Relaxed surfaces of Sr3Ti4Si16N28 (P-43m)

Miller indices refer to the conventional cell with roughly a = 8.2 Å. A slab's termination, or an adsorbate's site, needn't be the most stable one. Unless it was free, the lattice is the bulk crystal's, which may come from another functional.

A (110) slab (56 N, 32 Si, 6 Sr and 8 Ti atoms, net moment 4 μB), relaxed in r2SCAN with the first 39 atoms held:
102
Lattice="8.2248 0 0 0 11.5878 0 0 0 26.9408" pbc="T T F"
Si 5.189 1.414 12.013
Ti 2.017 2.758 12.016
N 4.169 2.81 12.011
N 8.165 2.868 12.011
Si 5.18 4.2 12.009
Sr 0 5.706 12.011
N 4.112 5.706 12.011
Si 5.18 7.212 12.013
N 8.165 8.544 12.011
N 4.169 8.602 12.011
Ti 2.017 8.654 12.006
Si 5.189 9.998 12.009
N 4.112 11.5 12.011
N 6.127 1.421 13.447
Si 7.161 2.787 13.397
N 6.168 4.213 13.424
N 6.168 7.183 13.419
Si 7.16 8.599 13.398
N 6.132 9.976 13.447
N 2.098 1.336 13.53
N 2.057 4.282 13.494
Si 3.045 5.697 13.517
N 2.056 7.103 13.499
N 2.093 10.052 13.524
Si 3.036 11.49 13.513
N 0.06 5.685 14.849
Si 1.064 1.277 14.896
N 0 2.787 14.908
Sr 4.112 2.787 14.908
Si 1.064 4.298 14.919
N 4.056 5.684 14.907
Si 1.065 7.071 14.914
N 0 8.581 14.908
Sr 4.112 8.581 14.908
Si 1.065 10.091 14.902
N 4.056 11.478 14.909
Ti 6.208 11.483 14.857
Ti 6.208 5.679 14.959
N 0.06 11.477 14.966
N 2.146 1.366 7.783
N 2.131 4.25 7.768
N 2.132 7.163 7.768
N 2.146 10.045 7.783
Si 2.862 5.706 7.877
Si 2.885 11.5 7.906
Si 1.015 4.269 9.045
Si 1.014 7.143 9.044
Si 1.024 1.345 9.061
Sr 3.895 2.785 9.086
N 4.141 5.706 9.068
N 8.224 5.706 9.139
Sr 3.898 8.627 9.083
Si 1.023 10.067 9.06
N 0.017 11.499 9.098
N 4.155 11.498 9.094
N 0.054 2.806 9.194
N 0.054 8.605 9.194
Ti 6.208 5.708 9.349
Ti 6.317 11.503 9.445
N 2.096 1.345 10.519
N 2.058 4.301 10.526
Si 3.036 5.705 10.502
N 2.059 7.112 10.526
N 2.096 10.064 10.52
Si 3.033 11.5 10.51
N 6.114 1.485 10.566
Si 7.235 2.8 10.562
N 6.168 4.19 10.593
N 6.166 7.224 10.593
Si 7.234 8.613 10.562
N 6.115 9.929 10.564
N 2.056 1.274 16.316
N 6.122 4.174 16.327
N 2.093 4.284 16.273
N 2.092 7.083 16.273
N 6.12 7.197 16.327
N 2.06 10.09 16.315
N 6.158 1.383 16.367
Si 7.151 2.801 16.434
Si 3.112 5.684 16.367
Si 7.149 8.568 16.433
N 6.158 9.988 16.367
Si 3.116 11.478 16.368
Ti 2.07 2.822 17.549
Ti 2.072 8.543 17.548
N 4.156 5.685 17.712
N 4.155 11.479 17.73
N 0.026 2.729 17.839
N 4.081 2.79 17.754
N 0.027 8.64 17.839
N 4.08 8.579 17.757
Si 5.112 1.362 17.874
Si 5.137 4.242 17.872
Si 5.139 7.127 17.871
Si 5.113 10.007 17.873
Sr 7.965 11.478 17.86
Si 6.959 2.822 19.023
Si 6.96 8.547 19.022
N 6.247 1.338 19.126
N 6.247 10.03 19.126
N 6.158 4.215 19.181
N 6.158 7.154 19.181

A (110) slab (56 N, 32 Si, 6 Sr and 8 Ti atoms, net moment 2.3 μB), relaxed in r2SCAN with the first 51 atoms held:
102
Lattice="8.2248 0 0 0 11.5878 0 0 0 25.606" pbc="T T F"
N 0.06 11.523 10.543
Si 1.065 1.321 10.608
N 0 2.831 10.602
Sr 4.112 2.831 10.602
Si 1.065 4.341 10.595
N 4.056 5.728 10.602
Ti 6.208 5.733 10.551
Si 1.064 7.114 10.59
N 0 8.625 10.602
Sr 4.112 8.625 10.602
Si 1.064 10.135 10.613
N 4.056 11.522 10.601
N 0.06 5.727 10.66
Ti 6.208 11.517 10.653
N 2.093 1.36 11.986
N 2.056 4.309 12.011
Si 3.045 5.715 11.993
N 2.057 7.13 12.016
N 2.098 10.076 11.979
Si 3.036 11.51 11.997
N 6.132 1.436 12.062
Si 7.16 2.813 12.111
N 6.168 4.229 12.09
N 6.168 7.199 12.086
Si 7.161 8.625 12.112
N 6.127 9.991 12.063
Si 5.189 1.414 13.5
Ti 2.017 2.758 13.503
N 4.169 2.81 13.499
N 8.165 2.868 13.498
Si 5.18 4.2 13.496
Sr 0 5.706 13.499
N 4.112 5.706 13.499
Si 5.18 7.212 13.501
N 8.165 8.544 13.499
N 4.169 8.602 13.498
Ti 2.017 8.654 13.494
Si 5.189 9.998 13.497
N 4.112 11.5 13.499
N 6.127 1.421 14.934
Si 7.161 2.787 14.885
N 6.168 4.213 14.911
N 6.168 7.183 14.907
Si 7.16 8.599 14.886
N 6.132 9.976 14.935
N 2.098 1.336 15.018
N 2.057 4.282 14.981
Si 3.045 5.697 15.005
N 2.056 7.103 14.986
N 2.093 10.052 15.011
Si 3.036 11.49 15
Si 5.23 1.263 7.47
N 4.153 2.784 7.476
Si 5.136 7.183 7.64
N 4.105 8.602 7.567
Si 5.091 10.075 7.608
N 0.191 2.649 7.742
N 0.199 8.769 7.744
Sr 8.028 11.51 7.699
N 4.14 5.699 7.783
N 4.074 11.498 7.76
Si 4.942 4.19 7.891
Ti 1.977 2.821 7.968
Ti 1.997 8.629 7.99
Si 7.221 2.767 8.949
Si 7.22 8.618 8.945
N 6.221 4.186 8.966
N 6.185 7.235 9.039
N 6.189 10.015 9.001
N 6.177 1.398 9.055
N 2.113 1.339 9.217
N 2.101 4.313 9.207
Si 3.091 5.737 9.164
N 2.103 7.15 9.215
N 2.099 10.125 9.216
Si 3.139 11.525 9.166
N 0.047 5.694 16.27
N 0.014 2.795 16.373
N 4.075 5.694 16.399
N 0.014 8.591 16.373
N 0.05 11.488 16.355
N 4.071 11.486 16.398
Si 1.046 1.283 16.454
Si 1.045 4.304 16.452
Si 1.046 7.083 16.454
Si 1.044 10.104 16.451
Sr 4.067 2.774 16.696
Ti 6.215 5.691 16.695
Sr 4.066 8.612 16.696
Ti 6.249 11.485 16.656
Si 2.865 5.693 17.631
Si 2.869 11.486 17.634
Si 6.935 2.79 17.704
Si 6.935 8.595 17.704
N 2.105 1.349 17.769
N 6.197 1.362 17.84
N 2.101 4.245 17.759
N 2.1 7.14 17.764
N 2.104 10.035 17.764
N 6.198 10.024 17.841
N 6.23 4.236 17.859
N 6.228 7.15 17.856

A (210) slab (84 N, 48 Si, 9 Sr and 12 Ti atoms, net moment 2 μB), relaxed in r2SCAN with the first 66 atoms held:
153
Lattice="8.2248 0 0 0 18.3636 0 0 0 28.1319" pbc="T T F"
Si 5.189 2.204 11.763
Si 7.16 6.819 11.837
Si 1.064 11.38 11.751
Si 3.045 16.01 11.836
N 4.112 3.628 12.238
N 2.056 8.27 12.213
N 0 12.81 12.238
Sr 4.112 12.81 12.238
N 6.168 17.451 12.212
N 6.168 8.169 12.264
N 2.056 17.35 12.262
Si 7.16 0.438 12.639
Si 3.045 9.61 12.64
Si 5.189 5.053 12.713
Si 1.064 14.24 12.725
N 6.132 1.729 13.12
Ti 2.017 6.327 13.14
N 2.057 10.945 13.108
N 0.06 15.578 13.097
N 2.093 1.777 13.217
N 4.169 6.378 13.152
N 8.165 6.433 13.17
N 6.168 10.989 13.197
Ti 6.208 15.538 13.199
N 4.056 15.559 13.151
Si 5.18 7.698 13.588
Si 1.065 16.873 13.596
Si 3.036 3.145 13.66
Si 7.161 12.334 13.671
N 2.098 13.752 14.003
N 2.098 4.5 14.129
N 6.127 4.607 14.076
Sr 0 9.126 14.066
N 4.112 9.126 14.066
N 6.127 13.646 14.056
N 0 18.308 14.066
Sr 4.112 18.308 14.066
Si 1.065 1.379 14.536
Si 7.161 5.919 14.461
Si 5.18 10.555 14.543
Si 3.036 15.107 14.472
Ti 6.208 2.715 14.933
N 6.168 7.263 14.935
N 2.093 16.475 14.915
N 0.06 2.674 15.035
N 4.056 2.694 14.981
N 2.057 7.307 15.024
N 8.165 11.82 14.962
Ti 2.017 11.925 14.991
N 4.169 11.875 14.979
N 6.132 16.523 15.012
Si 1.064 4.013 15.407
Si 5.189 13.2 15.419
Si 3.045 8.643 15.492
Si 7.16 17.815 15.493
N 6.168 0.801 15.92
N 2.056 0.903 15.869
N 0 5.443 15.894
Sr 4.112 5.443 15.894
N 2.056 9.983 15.918
N 6.168 10.084 15.868
N 4.112 14.624 15.894
Si 3.045 2.242 16.296
Si 7.16 11.434 16.295
Si 1.064 6.872 16.381
Si 5.189 16.049 16.369
N 6.177 12.783 7.734
N 2.205 3.443 7.758
Si 2.878 4.841 8.305
Si 6.943 14.075 8.328
N 0.011 1.766 8.652
Sr 4.121 1.801 8.683
N 2.136 6.255 8.668
N 4.114 10.971 8.669
N 6.222 15.522 8.693
Si 0.988 3.071 8.927
Si 5.091 12.269 8.898
N 0.002 4.537 9.434
N 4.211 4.495 9.401
N 4.041 13.75 9.498
N 0.046 13.817 9.46
N 6.103 0.06 9.591
N 2.094 9.162 9.662
Ti 2.137 13.546 9.77
Si 7.255 1.268 9.877
Ti 6.38 4.383 9.855
Si 1.01 5.915 9.901
Si 3.121 10.458 9.858
Si 5.087 15.122 9.886
Sr 3.861 7.378 10.292
Sr 7.959 16.509 10.325
N 6.178 2.645 10.441
N 2.126 2.706 10.36
N 6.134 11.958 10.447
N 0.034 7.244 10.527
N 2.117 11.868 10.509
N 4.126 16.463 10.521
Si 3.06 4.1 10.784
Si 0.998 8.712 10.828
Si 7.169 13.297 10.77
Si 5.119 17.885 10.852
N 8.214 0.797 11.322
N 4.107 0.906 11.3
N 2.107 5.432 11.251
N 6.144 14.596 11.28
N 6.139 5.5 11.365
N 0 10.061 11.386
N 4.125 10.059 11.366
Ti 6.147 10.27 11.398
N 2.048 14.66 11.367
Ti 1.951 1.074 11.468
Ti 6.205 8.07 16.671
Ti 2.036 17.176 16.667
N 2.015 3.572 16.773
N 0.03 8.191 16.786
N 4.14 8.182 16.761
N 6.087 12.7 16.777
N 2.054 12.823 16.847
N 0.055 17.449 16.772
N 4.132 17.366 16.774
N 6.125 3.687 16.873
Si 5.147 0.327 17.339
Si 1.047 9.529 17.344
Si 3.009 14.18 17.339
Si 7.12 5.006 17.362
N 4.146 1.795 17.62
N 6.051 6.342 17.639
N 2.118 6.368 17.623
N 0.035 10.977 17.61
N 1.965 15.524 17.624
N 6.226 15.566 17.618
Sr 7.915 1.769 17.819
Sr 3.816 11.002 17.853
Si 3.187 7.714 18.196
Si 0.936 12.36 18.227
Si 7.315 16.876 18.164
Si 5.051 3.166 18.252
Ti 6.208 13.871 18.282
Ti 2.032 4.67 18.35
N 2.183 9.028 18.502
N 6.301 18.193 18.484
N 3.956 4.547 18.596
N 8.064 13.705 18.616
N 8.182 4.581 18.733
N 4.072 13.752 18.703
Si 4.937 6.047 19.042
Si 0.808 15.217 18.986
N 6.157 2.876 19.5
N 2.045 12.068 19.473
Si 6.802 4.365 19.832
Si 2.697 13.562 19.8
N 5.952 5.676 20.329
N 1.83 14.866 20.281

A (100) slab (56 N, 32 Si, 6 Sr and 8 Ti atoms), relaxed in r2SCAN with the first 44 atoms held:
102
Lattice="8.2248 0 0 0 8.2248 0 0 0 31.7254" pbc="T T F"
Si 3.036 1.065 12.84
Si 1.065 3.036 12.84
Si 7.16 5.189 12.84
Si 5.189 7.16 12.84
Ti 6.208 2.017 13.79
N 4.056 2.056 13.823
N 2.056 4.056 13.823
N 6.168 4.169 13.823
Ti 2.017 6.208 13.79
N 4.169 6.168 13.823
N 2.098 0.06 13.863
N 0.06 2.098 13.863
N 8.165 6.127 13.863
N 6.127 8.165 13.863
Si 1.064 1.064 14.791
Si 3.045 3.045 14.8
Si 5.18 5.18 14.8
Si 7.161 7.161 14.791
N 2.057 2.057 15.813
N 6.168 6.168 15.813
N 0 0 15.863
Sr 4.112 0 15.863
N 6.168 2.057 15.912
Sr 0 4.112 15.863
N 4.112 4.112 15.863
N 2.057 6.168 15.912
Si 7.161 1.064 16.935
Si 5.18 3.045 16.925
Si 3.045 5.18 16.925
Si 1.064 7.161 16.935
N 6.127 0.06 17.862
Ti 2.017 2.017 17.936
N 4.169 2.056 17.903
N 8.165 2.098 17.862
N 6.168 4.056 17.903
N 2.056 4.169 17.903
N 0.06 6.127 17.862
N 4.056 6.168 17.903
Ti 6.208 6.208 17.936
N 2.098 8.165 17.862
Si 5.189 1.065 18.885
Si 7.16 3.036 18.885
Si 1.065 5.189 18.885
Si 3.036 7.16 18.885
N 0 0 7.826
Sr 4.112 0 7.85
N 5.977 2.007 7.899
N 2.248 6.217 7.899
Si 7.202 1.041 8.625
Si 1.023 7.184 8.625
Si 5.06 3.163 8.754
Si 3.165 5.062 8.754
N 2.129 0.001 9.735
N 6.096 8.223 9.735
N 4.058 2.069 9.819
N 8.176 2.073 9.769
N 2.126 4.09 9.844
N 6.099 4.135 9.844
N 0.049 6.152 9.769
N 4.167 6.155 9.819
Ti 1.887 1.969 9.961
Ti 6.338 6.256 9.961
Si 5.164 1.072 10.691
Si 7.142 3.067 10.673
Si 1.083 5.158 10.673
Si 3.061 7.153 10.691
Sr 4.112 4.112 11.671
N 4.112 0 11.83
N 6.133 2.085 11.759
N 0 4.112 11.816
N 2.092 6.14 11.759
N 2.062 2.065 11.894
N 6.163 6.16 11.894
N 6.119 2.102 19.831
N 2.105 6.123 19.831
N 4.112 0 19.908
N 0 4.112 19.895
N 2.054 2.061 19.966
N 6.171 6.164 19.966
Sr 4.112 4.112 20.12
Si 3.028 1.045 21.049
Si 1.041 3.031 21.032
Si 7.184 5.194 21.032
Si 5.197 7.18 21.049
Ti 6.133 1.999 21.766
Ti 2.091 6.226 21.766
N 6.2 0.024 21.92
N 4.071 2.076 21.909
N 2.029 4.103 21.938
N 6.196 4.122 21.938
N 4.154 6.148 21.909
N 2.025 8.201 21.92
N 8.148 2.091 21.951
N 0.077 6.133 21.951
Si 0.927 0.942 22.946
Si 7.297 7.283 22.946
Si 3.087 3.062 23.094
Si 5.138 5.163 23.094
N 1.856 2.091 23.803
N 6.369 6.134 23.803
Sr 0 4.112 23.858
N 4.112 4.112 23.885

A (111) slab (84 N, 48 Si, 9 Sr and 12 Ti atoms, net moment 6 μB), relaxed in r2SCAN with the first 51 atoms held:
153
Lattice="11.5878 0 0 5.75 10.0606 0 0 0 28.9748" pbc="T T F"
Ti 5.855 0.1 12.444
Ti 2.992 5.033 12.444
Ti 8.684 5.039 12.437
Ti 0.071 0.041 12.528
N 2.963 1.719 13.647
N 8.757 1.719 13.647
N 11.653 1.802 13.634
N 5.838 6.75 13.647
N 11.632 6.75 13.647
N 7.346 9.223 13.634
N 15.902 9.227 13.636
N 5.861 1.734 13.73
N 4.414 4.228 13.73
N 7.285 4.228 13.721
N 10.235 4.212 13.68
N 13.056 4.216 13.676
N 8.735 6.796 13.68
N 14.528 6.796 13.68
N 10.138 9.243 13.676
N 13.109 9.241 13.68
Si 4.473 2.596 14.251
Si 7.247 2.593 14.255
Si 10.267 2.586 14.266
Si 13.04 2.583 14.27
Si 5.848 5.005 14.255
Si 11.641 5.01 14.264
Si 7.34 7.63 14.266
Si 10.126 7.621 14.264
Si 13.138 7.623 14.26
Si 15.924 7.628 14.269
Si 8.713 10.04 14.27
Si 14.525 10.04 14.269
N 3.043 0.002 15.982
N 8.72 0.003 15.981
Sr 5.882 0.051 16.016
N 1.512 2.641 15.982
N 4.458 2.587 15.988
N 7.279 2.589 15.984
N 10.228 2.633 15.984
N 5.86 5.035 15.984
N 11.654 5.035 15.983
Sr 2.963 5.081 16.016
Sr 8.757 5.081 16.016
N 4.329 7.57 15.981
N 7.362 7.573 15.984
N 10.155 7.619 15.983
N 13.125 7.616 15.986
Si 5.873 3.408 16.538
Si 11.666 3.398 16.537
Si 8.739 8.442 16.537
Si 14.551 8.443 16.536
Ti 14.511 8.42 8.15
Ti 11.63 3.383 8.152
Ti 8.708 8.419 8.152
Ti 5.838 3.388 8.298
N 2.947 0.093 8.912
N 8.75 0.093 8.912
N 1.543 2.513 8.912
N 4.295 2.492 8.906
N 7.381 2.492 8.912
N 10.133 2.514 8.912
N 11.618 5.13 8.911
N 5.826 5.172 8.912
N 7.211 7.55 8.912
N 10.219 7.542 8.911
N 13 7.544 8.903
N 4.423 7.55 8.912
N 0.055 0.032 8.997
N 5.85 0.034 9.01
N 2.932 5.062 9.01
N 8.721 5.061 9.014
Si 1.502 0.871 9.505
Si 4.397 0.876 9.518
Si 7.299 0.875 9.52
Si 10.194 0.872 9.508
Si 2.942 3.383 9.518
Si 8.731 3.383 9.524
Si 4.382 5.903 9.52
Si 7.269 5.901 9.524
Si 10.17 5.902 9.505
Si 13.067 5.904 9.503
Si 5.815 8.418 9.508
Si 11.61 8.415 9.503
N 4.318 0.841 11.237
N 7.387 0.841 11.24
N 1.552 0.901 11.233
N 10.153 0.906 11.231
N 2.873 3.332 11.237
N 8.817 3.334 11.244
N 10.223 5.932 11.236
N 13.019 5.936 11.227
N 4.396 5.996 11.24
N 7.269 6 11.244
N 5.825 8.365 11.231
N 11.614 8.358 11.227
Sr 11.64 3.388 11.425
Sr 8.717 8.425 11.425
Sr 14.518 8.424 11.427
Si 2.966 1.721 11.797
Si 8.744 1.719 11.798
Si 5.831 6.738 11.798
Si 11.626 6.746 11.796
Ti 2.942 1.707 17.246
Ti 8.819 1.705 17.249
Ti 5.856 6.811 17.249
Ti 11.654 6.763 17.348
N 4.466 0.874 18.348
N 7.294 0.874 18.346
N 2.975 3.444 18.348
N 8.761 3.444 18.348
N 4.378 5.899 18.346
N 7.337 5.898 18.348
N 10.145 5.887 18.332
N 13.158 5.884 18.337
N 11.638 8.504 18.337
N 1.529 0.887 18.416
N 10.229 0.885 18.419
N 5.87 3.406 18.358
N 11.663 3.402 18.359
N 5.845 8.442 18.419
N 8.741 8.438 18.359
N 14.539 8.437 18.36
Si 5.879 1.682 19.013
Si 11.673 1.68 19.013
Si 4.377 4.27 19.013
Si 7.357 4.269 19.017
Si 10.176 4.274 19.028
Si 13.146 4.27 19.032
Si 8.76 6.714 19.028
Si 14.542 6.713 19.031
Si 7.251 9.301 19.013
Si 10.231 9.294 19.032
Si 13.044 9.294 19.031
Si 16.024 9.298 19.017
N 5.883 1.692 20.7
N 11.675 1.682 20.708
N 10.118 4.174 20.693
N 13.21 4.166 20.696
N 4.388 4.268 20.7
N 7.351 4.266 20.703
N 8.645 6.713 20.693
N 14.667 6.71 20.694
N 7.254 9.302 20.708
N 16.022 9.297 20.711
N 10.172 9.401 20.696
N 13.103 9.405 20.694
Sr 3.007 1.745 20.75
Sr 8.755 1.747 20.753
Sr 5.861 6.734 20.753
Si 5.887 0.041 20.977
Si 0.093 0.054 20.982
Si 2.957 5.09 20.977
Si 8.779 5.094 20.977
